Relaxed structures: Fm-3m TiN(100) on Fm-3m NaI(100)

9 cells of TiN(100) on 4 of NaI(100), with [01-1] along [011]; the film is strained by +0.5% and +0.5% in the plane and +0.0% along its normal. The learned potential PET-MAD placed the film on the substrate, for up to three pairs of terminations. DFT then relaxed up to 6 Å on each side of the interface, with the rest of the substrate held and the rest of the film rigid, and the same atoms of each slab alone.

The interface (24 I, 54 N, 24 Na and 54 Ti atoms), relaxed in r2SCAN+rVV10:
156
Lattice="9.0239 0 0 0 9.0239 0 0 0 43.2" pbc="T T F"
I 0.006 4.511 6.707
I 4.518 4.511 6.707
I 0.006 9.023 6.707
I 4.518 9.023 6.707
Na 2.263 2.256 6.88
Na 6.775 2.256 6.88
Na 2.263 6.768 6.88
Na 6.775 6.768 6.88
Na 0.012 0.005 9.917
Na 4.524 0.005 9.917
Na 0.012 4.517 9.917
Na 4.524 4.517 9.917
I 2.259 2.257 9.983
I 6.771 2.257 9.983
I 2.259 6.769 9.983
I 6.771 6.769 9.983
I 0 0 13.14
I 4.512 0 13.14
Na 2.256 2.256 13.14
Na 6.768 2.256 13.14
I 0 4.512 13.14
I 4.512 4.512 13.14
Na 2.256 6.768 13.14
Na 6.768 6.768 13.14
Na 0 0 16.33
Na 4.512 0 16.33
I 2.256 2.256 16.33
I 6.768 2.256 16.33
Na 0 4.512 16.33
Na 4.512 4.512 16.33
I 2.256 6.768 16.33
I 6.768 6.768 16.33
I -0.001 0 19.514
I 4.511 0 19.509
Na 2.228 2.283 19.503
Na 6.793 2.283 19.503
I 4.511 4.513 19.514
I 9.023 4.513 19.535
Na 2.228 6.741 19.503
Na 6.793 6.742 19.502
Na 4.509 9.022 22.577
I 2.211 2.298 22.696
I 6.809 2.297 22.696
Na 4.511 4.512 22.663
I 2.213 6.726 22.7
I 6.808 6.726 22.7
Na 9.022 9.02 22.663
Na 9.021 4.515 23.012
N 9.021 4.539 25.765
N 3.019 1.518 25.928
N 5.999 1.518 25.928
N 9.021 1.516 25.862
N 3.021 4.539 25.861
N 5.998 4.539 25.86
N 3.019 7.562 25.925
N 6 7.562 25.925
N 9.021 7.564 25.859
Ti 1.523 3.014 25.988
Ti 7.496 3.014 25.988
Ti 1.523 6.065 25.985
Ti 4.509 6.055 26.05
Ti 7.496 6.064 25.985
Ti 1.513 0.029 26.051
Ti 4.509 0.028 26.093
Ti 7.505 0.028 26.051
Ti 4.509 3.024 26.052
N 1.495 0.028 28.005
N 4.509 0.028 28.028
N 7.524 0.027 28.005
Ti 9.021 1.551 28.043
N 1.496 3.041 27.979
N 4.509 3.042 28.005
N 7.523 3.042 27.979
Ti 2.985 4.541 28.043
Ti 6.033 4.54 28.043
Ti 9.021 4.54 28.002
N 1.496 6.038 27.978
N 4.51 6.038 28.004
N 7.523 6.038 27.978
Ti 9.021 7.528 28.042
Ti 2.992 1.545 28.074
Ti 6.027 1.545 28.074
Ti 2.991 7.533 28.073
Ti 6.027 7.534 28.073
Ti 1.504 0.028 30.104
Ti 4.51 0.028 30.118
Ti 7.515 0.028 30.104
N 3.005 1.532 30.149
N 6.014 1.532 30.149
N 9.021 1.532 30.136
Ti 1.503 3.035 30.088
Ti 4.51 3.033 30.104
Ti 7.517 3.035 30.088
N 3.005 4.54 30.135
N 6.014 4.54 30.135
N 9.021 4.54 30.119
Ti 1.503 6.045 30.088
Ti 4.51 6.046 30.104
Ti 7.516 6.045 30.088
N 3.005 7.547 30.148
N 6.014 7.547 30.148
N 9.021 7.548 30.135
N 1.503 0.028 32.198
N 4.511 0.028 32.198
N 7.519 0.028 32.198
Ti 3.005 1.532 32.227
Ti 6.013 1.532 32.227
Ti 9.021 1.532 32.227
N 1.503 3.035 32.198
N 4.511 3.035 32.198
N 7.519 3.035 32.198
Ti 3.005 4.54 32.227
Ti 6.013 4.54 32.227
Ti 9.021 4.54 32.227
N 1.503 6.043 32.198
N 4.511 6.043 32.198
N 7.519 6.043 32.198
Ti 3.005 7.548 32.227
Ti 6.013 7.548 32.227
Ti 9.021 7.548 32.227
Ti 1.502 0.027 34.304
Ti 4.51 0.027 34.304
Ti 7.517 0.027 34.304
N -0.001 1.531 34.324
N 3.007 1.531 34.324
N 6.015 1.531 34.324
Ti 1.502 3.035 34.304
Ti 4.51 3.035 34.304
Ti 7.517 3.035 34.304
N -0.001 4.539 34.324
N 3.007 4.539 34.324
N 6.015 4.539 34.324
Ti 1.502 6.043 34.304
Ti 4.51 6.043 34.304
Ti 7.517 6.043 34.304
N -0.001 7.547 34.324
N 3.007 7.547 34.324
N 6.015 7.547 34.324
Ti 0 1.53 36.3
Ti 3.008 1.53 36.3
Ti 6.016 1.53 36.3
Ti 0 4.538 36.3
Ti 3.008 4.538 36.3
Ti 6.016 4.538 36.3
Ti 0 7.546 36.3
Ti 3.008 7.546 36.3
Ti 6.016 7.546 36.3
N 1.505 0.028 36.477
N 4.513 0.028 36.477
N 7.521 0.028 36.477
N 1.505 3.036 36.477
N 4.513 3.036 36.477
N 7.521 3.036 36.477
N 1.505 6.044 36.477
N 4.513 6.044 36.477
N 7.521 6.044 36.477

The strained slab of Fm-3m TiN(100) alone (54 N and 54 Ti atoms), relaxed in r2SCAN+rVV10:
108
Lattice="9.0239 0 0 0 9.0239 0 0 0 24" pbc="T T F"
N 3.006 1.535 6.714
N 6.013 1.535 6.713
N 9.021 1.535 6.713
N 3.006 4.543 6.714
N 6.013 4.543 6.713
N 9.021 4.543 6.713
N 3.006 7.551 6.713
N 6.014 7.551 6.713
N 9.021 7.551 6.713
Ti 1.502 0.031 6.878
Ti 4.509 0.031 6.878
Ti 7.517 0.031 6.878
Ti 1.502 3.039 6.878
Ti 4.509 3.039 6.878
Ti 7.517 3.039 6.878
Ti 1.501 6.047 6.878
Ti 4.509 6.047 6.878
Ti 7.517 6.047 6.878
N 1.502 0.031 8.839
N 4.509 0.032 8.839
N 7.518 0.031 8.839
N 1.502 3.039 8.839
N 4.509 3.039 8.839
N 7.517 3.039 8.839
N 1.501 6.047 8.839
N 4.51 6.047 8.839
N 7.517 6.047 8.839
Ti 3.006 1.535 8.901
Ti 6.014 1.535 8.901
Ti 9.021 1.536 8.901
Ti 3.005 4.544 8.901
Ti 6.013 4.543 8.901
Ti 9.022 4.542 8.901
Ti 3.006 7.551 8.901
Ti 6.013 7.551 8.901
Ti 9.022 7.551 8.901
Ti 1.502 0.031 10.941
Ti 4.51 0.031 10.941
Ti 7.518 0.031 10.941
Ti 1.502 3.039 10.941
Ti 4.51 3.039 10.941
Ti 7.518 3.039 10.941
Ti 1.502 6.047 10.941
Ti 4.51 6.047 10.941
Ti 7.518 6.047 10.942
N 3.006 1.535 10.984
N 6.014 1.535 10.984
N 9.022 1.535 10.984
N 3.006 4.543 10.984
N 6.014 4.543 10.984
N 9.022 4.543 10.984
N 3.006 7.551 10.984
N 6.014 7.551 10.984
N 9.022 7.551 10.984
N 1.503 0.031 13.043
N 4.511 0.031 13.043
N 7.519 0.031 13.043
N 1.503 3.039 13.043
N 4.511 3.039 13.043
N 7.519 3.039 13.043
N 1.503 6.047 13.043
N 4.511 6.047 13.043
N 7.519 6.047 13.043
Ti 3.005 1.536 13.071
Ti 6.013 1.536 13.071
Ti 9.021 1.536 13.071
Ti 3.005 4.544 13.071
Ti 6.013 4.544 13.071
Ti 9.021 4.544 13.071
Ti 3.005 7.552 13.071
Ti 6.013 7.552 13.071
Ti 9.021 7.552 13.071
Ti 1.502 0.03 15.148
Ti 4.51 0.03 15.148
Ti 7.518 0.03 15.148
Ti 1.502 3.038 15.148
Ti 4.51 3.038 15.148
Ti 7.518 3.038 15.148
Ti 1.502 6.046 15.148
Ti 4.51 6.046 15.148
Ti 7.518 6.046 15.148
N 0 1.534 15.168
N 3.007 1.534 15.168
N 6.015 1.534 15.168
N 0 4.542 15.168
N 3.007 4.542 15.168
N 6.015 4.542 15.168
N 0 7.55 15.168
N 3.007 7.55 15.168
N 6.015 7.55 15.168
Ti 0 1.534 17.144
Ti 3.008 1.534 17.144
Ti 6.016 1.534 17.144
Ti 0 4.541 17.144
Ti 3.008 4.541 17.144
Ti 6.016 4.541 17.144
Ti 0 7.549 17.144
Ti 3.008 7.549 17.144
Ti 6.016 7.549 17.144
N 1.505 0.032 17.322
N 4.513 0.032 17.322
N 7.521 0.032 17.322
N 1.505 3.039 17.322
N 4.513 3.039 17.322
N 7.521 3.039 17.322
N 1.505 6.048 17.322
N 4.513 6.048 17.322
N 7.521 6.048 17.322
